Relaxed structures: Si0.15625Ge0.84375/Ge on Si0.15625Ge0.84375(001)

Each layer is strained to the substrate's lattice, and an alloy is one quasirandom cell.

A superlattice of the two layers (Ge88Si8), relaxed in r2SCAN:
96
Lattice="7.9422 0 0 0 7.9422 0 0 0 33.8611" pbc="T T T"
Ge 3.977 0.005 0.707
Si 7.936 0.013 0.705
Ge 3.977 3.965 0.706
Ge 7.935 3.957 0.704
Ge 1.956 0.008 2.087
Ge 5.986 0.035 2.113
Ge 5.959 3.937 2.137
Ge 1.982 3.964 2.11
Ge 2 1.981 3.531
Si 5.944 1.981 3.533
Ge 1.97 5.962 3.504
Ge 5.972 5.962 3.506
Si 3.998 1.981 4.876
Ge 7.915 1.986 4.929
Ge 3.971 5.962 4.893
Ge -0.001 5.957 4.95
Ge 3.976 0.031 6.277
Si 7.939 0.005 6.3
Ge 3.976 3.941 6.277
Si 7.939 3.967 6.3
Ge 1.961 0.009 7.673
Ge 5.983 0.004 7.68
Ge 1.957 3.963 7.68
Ge 5.987 3.968 7.686
Ge 1.971 1.982 9.105
Ge 5.972 1.982 9.105
Ge 1.974 5.961 9.099
Ge 5.968 5.961 9.1
Ge 0 1.958 10.542
Ge 3.971 1.985 10.497
Ge 3.975 5.957 10.503
Ge 7.938 5.984 10.549
Ge 3.975 0.004 11.917
Si 7.937 0.009 11.935
Ge 3.975 3.967 11.918
Ge 7.937 3.962 11.939
Ge 1.963 0.006 13.308
Ge 5.978 0.032 13.331
Ge 1.992 3.966 13.335
Ge 5.949 3.94 13.358
Si 5.933 1.98 14.749
Ge 1.982 5.964 14.73
Ge 5.96 5.963 14.73
Ge 2.01 1.979 14.753
Si 3.999 1.978 16.114
Ge 7.913 1.985 16.121
Ge 3.972 5.966 16.138
Ge 7.941 5.957 16.15
Ge 3.978 0.035 17.528
Ge 3.978 3.938 17.513
Ge 7.937 0.008 17.555
Ge 7.937 3.963 17.553
Ge 1.996 3.958 18.949
Ge 1.993 0.014 18.955
Ge 5.95 0.006 18.967
Ge 5.947 3.965 18.962
Ge 1.988 1.987 20.387
Ge 5.954 1.987 20.389
Ge 1.994 5.955 20.36
Ge 5.948 5.955 20.376
Ge 0.001 1.986 21.803
Ge 3.971 1.986 21.808
Ge 0.004 5.955 21.784
Ge 3.968 5.956 21.8
Ge 0.001 3.975 23.216
Ge 3.97 3.973 23.222
Ge 0.001 7.938 23.216
Ge 3.97 7.94 23.222
Ge 1.984 3.972 24.639
Ge 5.957 3.973 24.637
Ge 1.985 7.94 24.64
Ge 5.957 7.94 24.639
Ge 1.985 1.986 26.059
Ge 5.957 1.986 26.058
Ge 1.985 5.955 26.06
Ge 5.956 5.955 26.06
Ge 0 1.986 27.479
Ge 3.97 1.988 27.482
Ge 0 5.955 27.477
Ge 3.97 5.953 27.48
Ge 0.001 3.972 28.898
Ge 3.97 3.973 28.91
Ge 0.001 7.94 28.896
Ge 3.969 7.939 28.897
Ge 1.978 3.975 30.329
Ge 5.963 3.972 30.324
Ge 1.985 7.937 30.318
Ge 5.956 7.94 30.312
Ge 1.981 1.979 31.735
Ge 5.96 1.979 31.733
Ge 5.963 5.962 31.74
Ge 1.978 5.962 31.754
Ge 3.971 1.984 33.144
Ge 7.941 1.955 33.161
Ge 3.978 5.958 33.156
Ge 7.934 5.985 33.188
